Relaxed surfaces of SrIr2Ge2 (I4/mmm)

Miller indices refer to the conventional cell with roughly a = 4.2 Å, c = 10.8 Å. A slab's termination, or an adsorbate's site, needn't be the most stable one. Unless it was free, the lattice is the bulk crystal's, which may come from another functional.

A (001) slab with Sr beyond the crystal's formula (Ge4Ir4Sr3), relaxed in r2SCAN:
11
Lattice="4.1995 0 0 0 4.1995 0 0 0 26.1941" pbc="T T F"
Sr 0 0 7.871
Ge 2.1 2.1 9.017
Ir 2.1 0 10.369
Ir 0 2.1 10.369
Ge 0 0 11.651
Sr 2.1 2.1 13.097
Ge 0 0 14.543
Ir 2.1 0 15.825
Ir 0 2.1 15.825
Ge 2.1 2.1 17.177
Sr 0 0 18.324

A (001) slab with Ge2Ir2 beyond the crystal's formula (Ge6Ir6Sr2), relaxed in r2SCAN:
14
Lattice="4.1995 0 0 0 4.1995 0 0 0 28.757" pbc="T T F"
Ge 0 0 7.827
Ir 2.1 0 9.091
Ir 0 2.1 9.091
Ge 2.1 2.1 10.317
Sr 0 0 11.686
Ge 2.1 2.1 13.092
Ir 2.1 0 14.378
Ir 0 2.1 14.378
Ge 0 0 15.665
Sr 2.1 2.1 17.071
Ge 0 0 18.44
Ir 2.1 0 19.666
Ir 0 2.1 19.666
Ge 2.1 2.1 20.93

A (001) slab with Ge2 beyond the crystal's formula (Ge10Ir8Sr4), relaxed in r2SCAN:
22
Lattice="5.939 0 0 0 5.939 0 0 0 26.1941" pbc="T T F"
Sr 2.969 2.969 7.853
Ge 0 0 8.513
Ge 2.969 0 8.94
Ge 0 2.969 8.94
Ir 1.455 1.455 10.348
Ir 4.484 1.455 10.348
Ir 1.455 4.484 10.348
Ir 4.484 4.484 10.348
Ge 2.969 2.969 11.568
Ge 0 0 11.708
Sr 2.969 0 13.097
Sr 0 2.969 13.097
Ge 0 0 14.486
Ge 2.969 2.969 14.626
Ir 1.455 1.455 15.846
Ir 4.484 1.455 15.846
Ir 1.455 4.484 15.846
Ir 4.484 4.484 15.846
Ge 2.969 0 17.254
Ge 0 2.969 17.254
Ge 0 0 17.681
Sr 2.969 2.969 18.341

A (001) slab with Ge4Ir2 beyond the crystal's formula (Ge6Ir4Sr), relaxed in r2SCAN:
11
Lattice="4.1995 0 0 0 4.1995 0 0 0 26.1941" pbc="T T F"
Ge 0 0 8.497
Ge 2.1 2.1 8.881
Ir 2.1 0 10.339
Ir 0 2.1 10.339
Ge 0 0 11.661
Sr 2.1 2.1 13.097
Ge 0 0 14.533
Ir 2.1 0 15.855
Ir 0 2.1 15.855
Ge 2.1 2.1 17.313
Ge 0 0 17.697
